Relaxed crystal structures

Cu2CoBr4 (I-42m), relaxed in r2SCAN+U+rVV10:
{"group": "I-42m", "cell": {"a": 5.603, "c": 10.882}, "sites": [["Cu", "4d", 0, 0.5, 0.25], ["Co", "2a", 0, 0, 0], ["Br", "8i", 0.2568, 0.2568, 0.121]]}

Cs2CoBr4 (Pnma), relaxed in r2SCAN+U+rVV10:
{"group": "Pnma", "cell": {"a": 10.173, "b": 7.628, "c": 13.277}, "sites": [["Cs", "4c", 0.1368, 0.25, 0.1024], ["Cs", "4c", 1.0243, 0.75, 0.3339], ["Co", "4c", 0.2369, 0.25, 0.4219], ["Br", "4c", 1.0018, 0.25, 0.3941], ["Br", "4c", 0.3136, 0.25, 0.5934], ["Br", "8d", 0.3298, 0.9933, 0.3459]]}

CoBr2 (I-42d), relaxed in r2SCAN+U+rVV10:
{"group": "I-42d", "cell": {"a": 5.637, "c": 10.774}, "sites": [["Co", "4a", 0, 0, 0], ["Br", "8d", 0.2536, 0.25, 0.125]]}

CoIBr (I212121), relaxed in r2SCANh:
{"group": "I2_12_12_1", "cell": {"a": 6.308, "b": 6.115, "c": 10.84}, "sites": [["Co", "4c", 0, 0.25, 0.1312], ["Br", "4a", 0.2159, 0, 0.25], ["I", "4b", 0.25, 0.4945, 0]]}

CoCrBr4 (P21212), relaxed in r2SCAN+U+rVV10:
{"group": "P2_12_12", "cell": {"a": 6.111, "b": 6.651, "c": 7.435}, "sites": [["Co", "2a", 0, 0, 0.1267], ["Cr", "2a", 0, 0, 0.6262], ["Br", "4c", 0.2672, 0.3462, 0.1229], ["Br", "4c", 0.2706, 0.3524, 0.6252]]}

CoIBr (Cc), relaxed in r2SCAN:
{"group": "Cc", "cell": {"a": 8.625, "b": 8.74, "c": 6.835, "beta": 126.96}, "sites": [["Co", "4a", 0, 0.8815, 0], ["I", "4a", 0.6271, 0.8685, 0.7505], ["Br", "4a", 0.1095, 0.8917, 0.7494]]}

CoIBr (Cc), relaxed in r2SCAN+U+rVV10:
{"group": "Cc", "cell": {"a": 8.302, "b": 8.351, "c": 6.894, "beta": 125.49}, "sites": [["Co", "4a", 0, 0.883, 0], ["I", "4a", 0.6154, 0.8785, 0.7512], ["Br", "4a", 0.1179, 0.8797, 0.7501]]}

Co2IBr3 (P2221), relaxed in r2SCAN:
{"group": "P222_1", "cell": {"a": 6.01, "b": 10.59, "c": 6.085}, "sites": [["Co", "2c", 0, 0.1368, 0.25], ["Co", "2d", 0.5, 0.3804, 0.25], ["I", "2a", 0.2486, 0, 0], ["Br", "4e", 0.7544, 0.2614, 0.0266], ["Br", "2b", 0.2743, 0.5, 0]]}

CoIBr (Pna21), relaxed in r2SCAN:
{"group": "Pna2_1", "cell": {"a": 6.873, "b": 8.697, "c": 6.882}, "sites": [["Co", "4a", 0.0793, 0.1328, 0.378], ["I", "4a", 0.0745, 0.1193, 1.0023], ["Br", "4a", 0.0895, 0.6425, 0.9905]]}

CoIBr (I212121), relaxed in r2SCAN:
{"group": "I2_12_12_1", "cell": {"a": 5.976, "b": 6.185, "c": 21.751}, "sites": [["Co", "4c", 0, 0.25, 0.0583], ["Co", "4c", 0, 0.25, 0.8096], ["Br", "4b", 0.25, 0.4768, 0], ["Br", "4a", 0.7204, 0, 0.25], ["I", "8d", 0.2404, 0.0006, 0.1267]]}
